Relaxed structures: I4/mcm Ta5Si3(110) on P63/mmc La(0001)

4 cells of Ta5Si3(110) on 12 of La(0001), with [1-1-1] along [11-20]; the film is strained by +2.9% and −0.5% in the plane and −0.4% along its normal. The learned potential PET-MAD placed the film on the substrate, for up to three pairs of terminations. DFT then relaxed up to 6 Å on each side of the interface, with the rest of the substrate held and the rest of the film rigid, and the same atoms of each slab alone.

The interface (48 La, 48 Si and 80 Ta atoms), relaxed in r2SCAN+rVV10:
176
Lattice="-7.5005 0 0 0 -19.487 0 0 0 38.4" pbc="T T F"
La -7.496 -17.328 7.538
La -3.746 -17.328 7.538
La -5.621 -14.08 7.538
La -1.871 -14.08 7.538
La -7.496 -10.832 7.538
La -3.746 -10.832 7.538
La -5.621 -7.584 7.538
La -1.871 -7.584 7.538
La -7.496 -4.337 7.538
La -3.746 -4.337 7.538
La -5.621 -1.089 7.538
La -1.871 -1.089 7.538
La -5.613 -16.251 10.307
La -1.863 -16.251 10.307
La -7.489 -13.003 10.307
La -3.738 -13.003 10.307
La -5.613 -9.755 10.307
La -1.863 -9.755 10.307
La -7.489 -6.507 10.307
La -3.738 -6.507 10.307
La -5.613 -3.259 10.307
La -1.863 -3.259 10.307
La -7.489 -0.012 10.307
La -3.738 -0.012 10.307
La -3.832 -10.31 13.296
La -5.534 -0.274 13.286
La -5.9 -13.575 13.449
La -7.439 -10.108 13.369
La -5.569 -7.009 13.395
La -1.778 -0.531 13.362
La -3.738 -16.592 13.513
La -0.051 -16.621 13.478
La -2.133 -13.332 13.511
La -1.762 -6.932 13.52
La -7.211 -3.77 13.541
La -3.462 -3.772 13.451
La -3.006 -8.836 16.068
La -6.944 -18.843 16.197
La -4.988 -5.247 16.243
La -1.21 -15.065 16.257
La -4.513 -1.903 16.289
La -0.567 -11.688 16.368
La -2.745 -18.634 16.617
La -4.701 -12.254 16.626
La -6.437 -8.866 16.632
La -1.206 -2.574 16.666
La -4.772 -15.636 17.027
La -0.874 -5.835 17.064
Ta -0.487 -17.267 18.735
Ta -2.33 -12.521 18.749
Ta -4.227 -7.525 18.732
Ta -6.113 -2.794 18.73
Ta -5.395 -19.163 18.753
Ta -7.263 -14.238 18.754
Ta -1.634 -9.428 18.753
Ta -3.532 -4.485 18.771
Si -4.804 -13.42 19.427
Si -1.066 -3.678 19.448
Si -2.976 -18.186 19.512
Si -6.719 -8.439 19.516
Ta -4.378 -10.44 19.642
Ta -0.654 -0.688 19.637
Ta -2.517 -15.313 19.731
Ta -7.122 -11.395 19.701
Ta -3.395 -1.657 19.692
Ta -6.257 -5.58 19.756
Ta -5.273 -16.353 19.868
Ta -1.518 -6.62 19.856
Si -6.735 -18.277 20.785
Si -0.153 -15.797 20.801
Si -1.06 -13.364 20.798
Si -2.016 -10.954 20.782
Si -2.977 -8.541 20.783
Si -3.895 -6.06 20.805
Si -4.827 -3.612 20.799
Si -5.787 -1.216 20.772
Ta -4.301 -18.768 21.736
Ta -1.616 -17.755 21.744
Ta -6.157 -13.864 21.725
Ta -3.477 -12.889 21.721
Ta -0.541 -9.018 21.742
Ta -5.358 -8.014 21.747
Ta -2.418 -4.12 21.73
Ta -7.236 -3.149 21.726
Si -3.862 -15.79 21.943
Si -5.739 -10.95 21.894
Si -0.121 -6.052 21.947
Si -1.999 -1.208 21.89
Ta -6.203 -16.674 22.811
Ta -1.553 -14.95 22.815
Ta -0.575 -11.797 22.814
Ta -3.429 -10.091 22.809
Ta -2.453 -6.936 22.81
Ta -5.306 -5.208 22.817
Ta -4.334 -2.047 22.811
Ta -7.187 -0.346 22.81
Ta -2.484 -19.471 24.238
Si -5.108 -19.057 24.24
Si -0.781 -17.449 24.238
Ta -3.407 -17.029 24.239
Ta -4.359 -14.6 24.238
Si -6.983 -14.186 24.24
Si -2.656 -12.577 24.238
Ta -5.282 -12.157 24.239
Ta -6.234 -9.728 24.238
Si -1.357 -9.314 24.24
Si -4.531 -7.705 24.238
Ta -7.157 -7.285 24.239
Ta -0.609 -4.856 24.238
Si -3.233 -4.442 24.24
Si -6.407 -2.833 24.238
Ta -1.532 -2.414 24.239
Ta -6.214 -16.684 25.675
Ta -1.553 -14.952 25.674
Ta -0.588 -11.812 25.675
Ta -3.428 -10.08 25.674
Ta -2.463 -6.941 25.675
Ta -5.303 -5.208 25.674
Ta -4.339 -2.069 25.675
Ta -7.178 -0.337 25.674
Si -3.883 -15.815 26.55
Si -5.759 -10.943 26.55
Si -0.133 -6.071 26.55
Si -2.008 -1.2 26.55
Ta -4.304 -18.749 26.71
Ta -1.584 -17.754 26.711
Ta -6.179 -13.877 26.71
Ta -3.459 -12.883 26.711
Ta -0.554 -9.005 26.71
Ta -5.334 -8.011 26.711
Ta -2.429 -4.134 26.71
Ta -7.209 -3.139 26.711
Si -6.695 -18.252 27.774
Si -0.131 -15.815 27.768
Si -1.07 -13.381 27.774
Si -2.006 -10.943 27.768
Si -2.945 -8.509 27.774
Si -3.882 -6.072 27.768
Si -4.82 -3.637 27.774
Si -5.757 -1.2 27.768
Ta -5.218 -16.301 28.684
Ta -2.546 -15.336 28.681
Ta -7.093 -11.43 28.684
Ta -4.421 -10.464 28.681
Ta -1.468 -6.558 28.684
Ta -6.296 -5.592 28.681
Ta -3.343 -1.686 28.684
Ta -0.671 -0.72 28.681
Si -2.943 -18.254 28.862
Si -4.819 -13.382 28.862
Si -6.694 -8.511 28.862
Si -1.068 -3.639 28.862
Ta -5.252 -19.108 29.885
Ta -0.635 -17.398 29.881
Ta -7.127 -14.237 29.885
Ta -2.51 -12.526 29.881
Ta -1.502 -9.365 29.885
Ta -4.386 -7.654 29.881
Ta -3.377 -4.493 29.885
Ta -6.261 -2.782 29.881
Ta -2.475 -19.461 31.072
Ta -3.42 -17.032 31.058
Ta -4.35 -14.589 31.072
Ta -5.295 -12.16 31.058
Ta -6.225 -9.717 31.072
Ta -7.17 -7.289 31.058
Ta -0.6 -4.846 31.072
Ta -1.545 -2.417 31.058
Si -6.01 -16.611 31.213
Si -1.758 -15.012 31.213
Si -0.385 -11.739 31.213
Si -3.633 -10.14 31.213
Si -2.26 -6.868 31.213
Si -5.508 -5.268 31.213
Si -4.135 -1.996 31.213
Si -7.383 -0.396 31.213

The strained slab of I4/mcm Ta5Si3(110) alone (48 Si and 80 Ta atoms), relaxed in r2SCAN+rVV10:
128
Lattice="-7.5005 0 0 0 -19.487 0 0 0 25.6" pbc="T T F"
Ta -5.295 -19.376 6.593
Ta -0.207 -17.496 6.592
Ta -7.17 -14.504 6.593
Ta -2.082 -12.624 6.592
Ta -1.545 -9.633 6.593
Ta -3.957 -7.752 6.593
Ta -3.42 -4.761 6.593
Ta -5.832 -2.88 6.592
Si -2.752 -18.434 7.157
Si -4.626 -13.564 7.157
Si -6.502 -8.691 7.157
Si -0.876 -3.821 7.157
Ta -5.103 -16.508 7.547
Ta -2.275 -15.491 7.547
Ta -6.978 -11.636 7.546
Ta -4.15 -10.619 7.546
Ta -1.353 -6.765 7.547
Ta -6.025 -5.747 7.547
Ta -3.228 -1.893 7.546
Ta -0.4 -0.875 7.546
Si -6.501 -18.436 8.622
Si -7.439 -16 8.621
Si -0.876 -13.564 8.622
Si -1.814 -11.128 8.621
Si -2.751 -8.692 8.622
Si -3.689 -6.257 8.621
Si -4.626 -3.82 8.622
Si -5.564 -1.385 8.621
Ta -4.087 -18.934 9.491
Ta -1.415 -17.938 9.491
Ta -5.962 -14.062 9.491
Ta -3.29 -13.066 9.491
Ta -0.337 -9.191 9.491
Ta -5.165 -8.195 9.491
Ta -2.212 -4.319 9.491
Ta -7.04 -3.323 9.491
Si -3.689 -16 9.699
Si -5.564 -11.128 9.699
Si -7.439 -6.256 9.699
Si -1.813 -1.385 9.699
Ta -6.008 -16.856 10.616
Ta -1.369 -15.144 10.616
Ta -0.382 -11.985 10.616
Ta -3.244 -10.272 10.616
Ta -2.257 -7.113 10.616
Ta -5.119 -5.4 10.616
Ta -4.133 -2.241 10.616
Ta -6.995 -0.528 10.616
Si -4.914 -19.242 12.025
Si -0.587 -17.633 12.023
Ta -3.213 -17.213 12.024
Ta -4.165 -14.784 12.023
Si -6.789 -14.37 12.025
Si -2.462 -12.761 12.023
Ta -5.088 -12.342 12.024
Ta -6.04 -9.912 12.023
Si -1.163 -9.498 12.025
Si -4.337 -7.89 12.023
Ta -6.963 -7.47 12.024
Ta -0.415 -5.041 12.023
Si -3.038 -4.627 12.025
Si -6.212 -3.018 12.023
Ta -1.337 -2.598 12.024
Ta -2.29 -0.169 12.023
Ta -6.02 -16.868 13.46
Ta -1.359 -15.136 13.459
Ta -0.394 -11.997 13.46
Ta -3.234 -10.265 13.459
Ta -2.269 -7.125 13.46
Ta -5.109 -5.393 13.459
Ta -4.144 -2.253 13.46
Ta -6.984 -0.521 13.459
Si -3.689 -15.999 14.335
Si -5.565 -11.128 14.335
Si -7.44 -6.256 14.335
Si -1.814 -1.384 14.335
Ta -4.11 -18.933 14.495
Ta -1.39 -17.939 14.495
Ta -5.985 -14.062 14.495
Ta -3.265 -13.067 14.495
Ta -0.36 -9.19 14.495
Ta -5.14 -8.195 14.495
Ta -2.235 -4.318 14.495
Ta -7.015 -3.323 14.495
Si -6.501 -18.437 15.559
Si -7.438 -16 15.552
Si -0.875 -13.565 15.559
Si -1.812 -11.128 15.552
Si -2.751 -8.693 15.559
Si -3.687 -6.256 15.552
Si -4.626 -3.822 15.559
Si -5.562 -1.384 15.552
Ta -5.024 -16.486 16.469
Ta -2.352 -15.52 16.466
Ta -6.899 -11.614 16.469
Ta -4.227 -10.648 16.466
Ta -1.273 -6.742 16.469
Ta -6.102 -5.777 16.466
Ta -3.148 -1.871 16.469
Ta -0.477 -0.905 16.466
Si -2.749 -18.439 16.646
Si -4.625 -13.567 16.646
Si -6.5 -8.695 16.646
Si -0.874 -3.823 16.646
Ta -5.058 -19.293 17.67
Ta -0.441 -17.582 17.666
Ta -6.933 -14.421 17.67
Ta -2.316 -12.71 17.666
Ta -1.308 -9.55 17.67
Ta -4.191 -7.839 17.666
Ta -3.183 -4.678 17.67
Ta -6.067 -2.967 17.666
Ta -3.226 -17.217 18.843
Ta -5.101 -12.345 18.843
Ta -6.976 -7.473 18.843
Ta -1.351 -2.601 18.843
Ta -4.156 -14.774 18.857
Ta -6.031 -9.902 18.857
Ta -0.406 -5.03 18.857
Ta -2.281 -0.159 18.857
Si -5.816 -16.796 18.998
Si -1.564 -15.196 18.998
Si -0.191 -11.924 18.998
Si -3.439 -10.324 18.998
Si -2.066 -7.052 18.998
Si -5.314 -5.453 18.998
Si -3.941 -2.18 18.998
Si -7.189 -0.581 18.998

The interface (48 La, 48 Si and 80 Ta atoms), relaxed in r2SCAN+rVV10:
176
Lattice="-7.5005 0 0 0 -19.487 0 0 0 38.4" pbc="T T F"
La -7.496 -17.328 7.243
La -3.746 -17.328 7.243
La -5.621 -14.08 7.243
La -1.871 -14.08 7.243
La -7.496 -10.832 7.243
La -3.746 -10.832 7.243
La -5.621 -7.584 7.243
La -1.871 -7.584 7.243
La -7.496 -4.337 7.243
La -3.746 -4.337 7.243
La -5.621 -1.089 7.243
La -1.871 -1.089 7.243
La -5.613 -16.251 10.011
La -1.863 -16.251 10.011
La -7.489 -13.003 10.011
La -3.738 -13.003 10.011
La -5.613 -9.755 10.011
La -1.863 -9.755 10.011
La -7.489 -6.507 10.011
La -3.738 -6.507 10.011
La -5.613 -3.259 10.011
La -1.863 -3.259 10.011
La -7.489 -0.012 10.011
La -3.738 -0.012 10.011
La -0.103 -2.257 12.944
La -3.809 -15.336 12.978
La -0.003 -15.287 12.982
La -5.608 -12.012 13.012
La -7.455 -8.698 13.022
La -3.496 -8.679 12.984
La -5.689 -18.473 13.092
La -2.213 -18.39 13.064
La -1.742 -11.995 13.063
La -5.6 -5.561 13.065
La -1.804 -5.473 13.054
La -3.757 -2.242 13.125
La -3.252 -13.572 15.573
La -4.918 -10.008 15.588
La -6.76 -3.878 15.612
La -0.872 -0.236 15.663
La -0.277 -16.021 16.225
La -3.91 -6.443 16.238
La -4.241 -17.121 16.386
La -0.43 -7.37 16.373
La -6.608 -12.904 16.629
La -1.463 -10.548 16.571
La -2.677 -3.231 16.574
La -5.028 -0.859 16.638
Si -3.946 -11.694 18.432
Si -0.162 -1.959 18.431
Ta -2.398 -19.442 18.473
Ta -7.287 -18.48 18.506
Ta -4.32 -14.648 18.529
Ta -1.704 -13.674 18.472
Ta -6.196 -9.701 18.481
Ta -3.567 -8.776 18.522
Ta -0.562 -4.907 18.522
Ta -5.426 -3.948 18.475
Si -2.062 -16.584 18.603
Si -5.82 -6.831 18.599
Ta -4.448 -17.442 19.437
Ta -7.151 -15.679 19.384
Ta -0.711 -7.699 19.434
Ta -3.394 -5.956 19.373
Ta -6.298 -12.557 19.519
Ta -1.574 -10.839 19.492
Ta -2.54 -2.798 19.488
Ta -5.319 -1.094 19.515
Si -6.467 -18.176 20.911
Ta -1.57 -17.772 20.919
Ta -2.536 -15.352 20.917
Si -5.161 -14.939 20.914
Si -0.865 -13.329 20.898
Ta -3.47 -12.903 20.877
Ta -4.41 -10.478 20.876
Si -7.015 -10.061 20.896
Si -2.724 -8.437 20.913
Ta -5.33 -8.031 20.918
Ta -6.289 -5.608 20.91
Si -1.41 -5.198 20.909
Si -4.601 -3.586 20.89
Ta -7.213 -3.164 20.871
Ta -0.647 -0.733 20.869
Si -3.249 -0.311 20.89
Ta -4.372 -17.437 22.309
Ta -7.24 -15.691 22.308
Ta -6.27 -12.545 22.308
Ta -1.604 -10.83 22.306
Ta -0.626 -7.689 22.307
Ta -3.49 -5.95 22.305
Ta -2.515 -2.804 22.3
Ta -5.347 -1.087 22.302
Si -2.056 -16.56 23.214
Si -3.934 -11.69 23.192
Si -5.809 -6.814 23.211
Si -0.182 -1.946 23.187
Ta -7.263 -18.491 23.377
Ta -4.347 -14.633 23.375
Ta -1.641 -13.621 23.379
Ta -6.225 -9.757 23.379
Ta -3.517 -8.745 23.377
Ta -0.6 -4.889 23.374
Ta -5.39 -3.877 23.372
Ta -2.471 -0.017 23.375
Si -4.87 -18.996 24.385
Si -5.807 -16.56 24.378
Si -6.745 -14.124 24.385
Si -0.181 -11.688 24.378
Si -1.119 -9.252 24.385
Si -2.056 -6.816 24.378
Si -2.995 -4.381 24.385
Si -3.932 -1.944 24.378
Ta -3.405 -17.055 25.399
Ta -0.71 -16.069 25.398
Ta -5.28 -12.183 25.399
Ta -2.585 -11.197 25.398
Ta -7.155 -7.312 25.399
Ta -4.46 -6.325 25.398
Ta -1.53 -2.44 25.399
Ta -6.335 -1.454 25.398
Si -1.119 -18.998 25.569
Si -2.994 -14.127 25.569
Si -4.869 -9.255 25.569
Si -6.744 -4.383 25.569
Ta -6.289 -18.134 26.436
Ta -5.326 -14.989 26.436
Ta -0.664 -13.262 26.436
Ta -7.201 -10.117 26.436
Ta -2.539 -8.39 26.436
Ta -1.575 -5.245 26.436
Ta -4.414 -3.518 26.436
Ta -3.45 -0.374 26.436
Ta -1.594 -17.784 27.881
Si -4.221 -17.376 27.872
Si -7.394 -15.748 27.871
Ta -2.522 -15.337 27.884
Ta -3.469 -12.912 27.881
Si -6.096 -12.504 27.872
Si -1.768 -10.876 27.871
Ta -4.397 -10.465 27.884
Ta -5.344 -8.041 27.881
Si -0.47 -7.632 27.872
Si -3.644 -6.004 27.871
Ta -6.272 -5.593 27.884
Ta -7.219 -3.169 27.881
Si -2.345 -2.761 27.872
Si -5.519 -1.132 27.871
Ta -0.647 -0.722 27.884
Ta -6.305 -18.143 29.272
Ta -5.31 -14.983 29.274
Ta -0.68 -13.272 29.272
Ta -7.185 -10.112 29.274
Ta -2.555 -8.4 29.272
Ta -1.559 -5.24 29.274
Ta -4.43 -3.528 29.272
Ta -3.434 -0.368 29.274
Si -1.119 -18.993 30.288
Ta -3.423 -17.061 30.31
Ta -0.692 -16.064 30.308
Si -2.995 -14.121 30.288
Ta -5.298 -12.189 30.31
Ta -2.567 -11.192 30.308
Si -4.87 -9.249 30.288
Ta -7.173 -7.317 30.31
Ta -4.442 -6.32 30.308
Si -6.745 -4.377 30.288
Ta -1.548 -2.446 30.31
Ta -6.317 -1.448 30.308
Si -4.87 -18.996 31.326
Si -5.808 -16.561 31.331
Si -6.745 -14.124 31.326
Si -0.183 -11.69 31.331
Si -1.12 -9.252 31.326
Si -2.058 -6.818 31.331
Si -2.995 -4.38 31.326
Si -3.933 -1.946 31.331

The strained slab of I4/mcm Ta5Si3(110) alone (48 Si and 80 Ta atoms), relaxed in r2SCAN+rVV10:
128
Lattice="-7.5005 0 0 0 -19.487 0 0 0 25.92" pbc="T T F"
Si -2.041 -16.472 6.547
Si -3.917 -11.6 6.547
Si -5.792 -6.729 6.547
Si -0.166 -1.857 6.547
Ta -2.415 -19.4 6.604
Ta -7.291 -18.419 6.602
Ta -4.29 -14.528 6.604
Ta -1.665 -13.547 6.602
Ta -6.165 -9.656 6.604
Ta -3.54 -8.675 6.602
Ta -0.54 -4.784 6.604
Ta -5.416 -3.804 6.602
Ta -4.413 -17.319 7.513
Ta -7.17 -15.629 7.513
Ta -6.288 -12.447 7.513
Ta -1.544 -10.758 7.513
Ta -0.663 -7.576 7.513
Ta -3.42 -5.886 7.513
Ta -2.538 -2.704 7.513
Ta -5.295 -1.014 7.513
Ta -1.564 -17.684 8.947
Ta -2.52 -15.262 8.948
Ta -3.439 -12.812 8.947
Ta -4.395 -10.39 8.948
Ta -5.314 -7.94 8.947
Ta -6.27 -5.518 8.948
Ta -7.19 -3.069 8.947
Ta -0.645 -0.647 8.948
Si -6.449 -18.095 8.957
Si -5.136 -14.85 8.958
Si -0.824 -13.223 8.957
Si -7.011 -9.979 8.958
Si -2.699 -8.352 8.957
Si -1.385 -5.107 8.958
Si -4.574 -3.48 8.957
Si -3.26 -0.235 8.958
Ta -4.366 -17.333 10.366
Ta -7.218 -15.612 10.366
Ta -6.241 -12.461 10.366
Ta -1.593 -10.74 10.366
Ta -0.616 -7.59 10.366
Ta -3.468 -5.869 10.366
Ta -2.491 -2.718 10.366
Ta -5.343 -0.997 10.366
Si -2.042 -16.473 11.258
Si -3.917 -11.601 11.258
Si -5.792 -6.729 11.258
Si -0.167 -1.857 11.258
Ta -2.458 -19.412 11.426
Ta -7.249 -18.405 11.426
Ta -4.333 -14.54 11.426
Ta -1.624 -13.533 11.426
Ta -6.208 -9.668 11.426
Ta -3.499 -8.661 11.426
Ta -0.583 -4.796 11.426
Ta -5.374 -3.79 11.426
Si -4.854 -18.908 12.44
Si -5.791 -16.471 12.433
Si -6.729 -14.036 12.44
Si -0.165 -11.6 12.433
Si -1.104 -9.164 12.44
Si -2.041 -6.728 12.433
Si -2.979 -4.293 12.44
Si -3.916 -1.856 12.433
Ta -3.389 -16.967 13.453
Ta -0.694 -15.981 13.452
Ta -5.264 -12.095 13.453
Ta -2.569 -11.109 13.452
Ta -7.139 -7.223 13.453
Ta -4.444 -6.237 13.452
Ta -1.514 -2.352 13.453
Ta -6.319 -1.365 13.452
Si -1.103 -18.91 13.623
Si -2.978 -14.039 13.623
Si -4.853 -9.167 13.623
Si -6.728 -4.295 13.623
Ta -6.273 -18.046 14.49
Ta -5.31 -14.901 14.491
Ta -0.648 -13.174 14.49
Ta -7.185 -10.029 14.491
Ta -2.523 -8.302 14.49
Ta -1.56 -5.157 14.491
Ta -4.398 -3.43 14.49
Ta -3.435 -0.286 14.491
Ta -1.578 -17.696 15.936
Si -4.205 -17.288 15.926
Si -7.378 -15.66 15.925
Ta -2.506 -15.249 15.938
Ta -3.453 -12.824 15.936
Si -6.08 -12.416 15.926
Si -1.753 -10.788 15.925
Ta -4.381 -10.377 15.938
Ta -5.328 -7.952 15.936
Si -0.455 -7.544 15.926
Si -3.628 -5.916 15.925
Ta -6.256 -5.505 15.938
Ta -7.203 -3.081 15.936
Si -2.33 -2.672 15.926
Si -5.503 -1.044 15.925
Ta -0.631 -0.634 15.938
Ta -6.289 -18.055 17.326
Ta -5.294 -14.895 17.328
Ta -0.664 -13.184 17.326
Ta -7.169 -10.023 17.328
Ta -2.539 -8.312 17.326
Ta -1.544 -5.152 17.328
Ta -4.414 -3.44 17.326
Ta -3.419 -0.28 17.328
Si -1.104 -18.904 18.342
Si -2.979 -14.033 18.342
Si -4.854 -9.161 18.342
Si -6.729 -4.289 18.342
Ta -3.407 -16.973 18.365
Ta -0.676 -15.976 18.363
Ta -5.282 -12.101 18.365
Ta -2.551 -11.104 18.363
Ta -7.158 -7.229 18.365
Ta -4.426 -6.232 18.363
Ta -1.532 -2.358 18.365
Ta -6.301 -1.36 18.363
Si -4.854 -18.907 19.38
Si -5.792 -16.473 19.385
Si -6.729 -14.036 19.38
Si -0.167 -11.601 19.385
Si -1.104 -9.164 19.38
Si -2.042 -6.73 19.385
Si -2.979 -4.292 19.38
Si -3.917 -1.858 19.385

The interface (48 La, 48 Si and 80 Ta atoms), relaxed in r2SCAN+rVV10:
176
Lattice="-7.5005 0 0 0 -19.487 0 0 0 38.4" pbc="T T F"
La -7.496 -17.328 7.36
La -3.746 -17.328 7.36
La -5.621 -14.08 7.36
La -1.871 -14.08 7.36
La -7.496 -10.832 7.36
La -3.746 -10.832 7.36
La -5.621 -7.584 7.36
La -1.871 -7.584 7.36
La -7.496 -4.337 7.36
La -3.746 -4.337 7.36
La -5.621 -1.089 7.36
La -1.871 -1.089 7.36
La -5.613 -16.251 10.129
La -1.863 -16.251 10.129
La -7.489 -13.003 10.129
La -3.738 -13.003 10.129
La -5.613 -9.755 10.129
La -1.863 -9.755 10.129
La -7.489 -6.507 10.129
La -3.738 -6.507 10.129
La -5.613 -3.259 10.129
La -1.863 -3.259 10.129
La -7.489 -0.012 10.129
La -3.738 -0.012 10.129
La -7.33 -15.345 12.992
La -1.732 -12.253 13.021
La -5.326 -12.136 12.984
La -3.784 -15.34 13.13
La -3.874 -8.901 13.079
La -1.925 -5.593 13.12
La -1.874 -18.65 13.21
La -7.485 -8.996 13.223
La -5.762 -5.567 13.153
La -3.996 -2.324 13.203
La -0.117 -2.314 13.152
La -5.621 -18.527 13.279
La -6.677 -12.739 15.72
La -0.974 -16.204 15.806
La -2.694 -10.415 15.848
La -4.13 -6.597 15.829
La -2.212 -3.305 16.03
La -0.636 -6.809 16.251
La -4.81 -15.685 16.598
La -3.354 -19.332 16.652
La -6.198 -3.871 16.737
La -0.167 -0.002 16.683
La -2.663 -13.559 16.816
La -6.401 -9.679 16.883
Si -7.423 -14.421 18.161
Si -0.759 -11.81 18.2
Si -6.654 -16.963 18.316
Si -1.629 -9.417 18.329
Si -3.624 -4.661 18.268
Si -4.454 -2.162 18.282
Si -2.702 -7.125 18.358
Si -5.513 -19.25 18.455
Ta -1.475 -16.293 19.336
Ta -5.87 -12.478 19.285
Ta -3.207 -11.388 19.326
Ta -5.109 -6.571 19.35
Ta -2.11 -2.711 19.346
Si -1.786 -19.256 19.423
Ta -4.103 -17.314 19.417
Ta -0.238 -7.552 19.443
Si -7.384 -4.682 19.441
Ta -6.943 -1.754 19.377
Si -3.694 -14.389 19.466
Si -5.444 -9.502 19.566
Ta -6.051 -15.24 20.31
Ta -1.295 -13.491 20.29
Ta -5.027 -3.784 20.342
Ta -6.968 -18.404 20.424
Ta -0.307 -10.412 20.382
Ta -3.119 -8.672 20.403
Ta -2.231 -5.484 20.381
Ta -4.084 -0.662 20.406
Ta -2.253 -18.047 21.803
Si -4.894 -17.645 21.834
Si -0.555 -16.007 21.786
Ta -3.182 -15.607 21.792
Ta -4.108 -13.168 21.803
Si -6.732 -12.773 21.762
Si -2.393 -11.149 21.792
Ta -5.031 -10.739 21.84
Ta -5.978 -8.291 21.842
Si -1.109 -7.882 21.838
Si -4.27 -6.272 21.8
Ta -6.89 -5.848 21.814
Ta -0.349 -3.424 21.802
Si -2.98 -3.036 21.791
Si -6.155 -1.382 21.819
Ta -1.287 -0.992 21.8
Ta -5.973 -15.242 23.221
Ta -1.312 -13.523 23.212
Ta -0.328 -10.379 23.244
Ta -3.186 -8.656 23.249
Ta -2.209 -5.492 23.233
Ta -5.057 -3.788 23.238
Ta -6.949 -18.402 23.255
Ta -4.083 -0.638 23.251
Si -1.762 -19.258 24.113
Si -3.637 -14.386 24.113
Si -5.512 -9.514 24.113
Si -7.387 -4.643 24.113
Ta -4.045 -17.315 24.282
Ta -1.351 -16.331 24.282
Ta -5.921 -12.444 24.282
Ta -3.227 -11.459 24.282
Ta -0.295 -7.572 24.282
Ta -5.102 -6.587 24.282
Ta -2.17 -2.7 24.282
Ta -6.977 -1.716 24.282
Si -5.51 -19.258 25.294
Si -6.448 -16.822 25.301
Si -7.385 -14.386 25.294
Si -0.823 -11.951 25.301
Si -1.76 -9.514 25.294
Si -2.698 -7.079 25.301
Si -3.635 -4.643 25.294
Si -4.573 -2.207 25.301
Ta -0.413 -18.767 26.314
Ta -4.983 -14.881 26.315
Ta -2.288 -13.895 26.314
Ta -6.858 -10.01 26.315
Ta -4.163 -9.024 26.314
Ta -1.233 -5.138 26.315
Ta -6.038 -4.152 26.314
Ta -3.108 -0.266 26.315
Si -2.698 -16.823 26.488
Si -4.574 -11.951 26.488
Si -6.449 -7.079 26.488
Si -0.823 -2.208 26.488
Ta -5.027 -17.689 27.372
Ta -0.369 -15.958 27.371
Ta -6.902 -12.817 27.372
Ta -2.244 -11.087 27.371
Ta -1.277 -7.945 27.372
Ta -4.119 -6.215 27.371
Ta -3.152 -3.073 27.372
Ta -5.994 -1.343 27.371
Si -7.107 -18.442 28.77
Ta -2.226 -18.038 28.812
Ta -3.171 -15.611 28.808
Si -5.792 -15.206 28.771
Si -1.482 -13.57 28.77
Ta -4.101 -13.167 28.812
Ta -5.046 -10.74 28.808
Si -0.167 -10.334 28.771
Si -3.357 -8.699 28.77
Ta -5.976 -8.295 28.812
Ta -6.921 -5.868 28.808
Si -2.042 -5.462 28.771
Si -5.232 -3.827 28.77
Ta -0.351 -3.423 28.812
Ta -1.296 -0.996 28.808
Si -3.917 -0.59 28.771
Ta -5.05 -17.711 30.215
Ta -0.349 -15.947 30.212
Ta -6.925 -12.839 30.215
Ta -2.224 -11.075 30.212
Ta -1.299 -7.967 30.215
Ta -4.099 -6.203 30.212
Ta -3.174 -3.095 30.215
Ta -5.974 -1.331 30.212
Ta -0.447 -18.765 31.119
Ta -4.933 -14.885 31.116
Ta -2.322 -13.893 31.119
Ta -6.808 -10.013 31.116
Ta -4.197 -9.022 31.119
Ta -1.182 -5.141 31.116
Ta -6.072 -4.15 31.119
Ta -3.057 -0.269 31.116
Si -2.699 -16.819 31.205
Si -4.574 -11.948 31.205
Si -6.45 -7.076 31.205
Si -0.824 -2.204 31.205
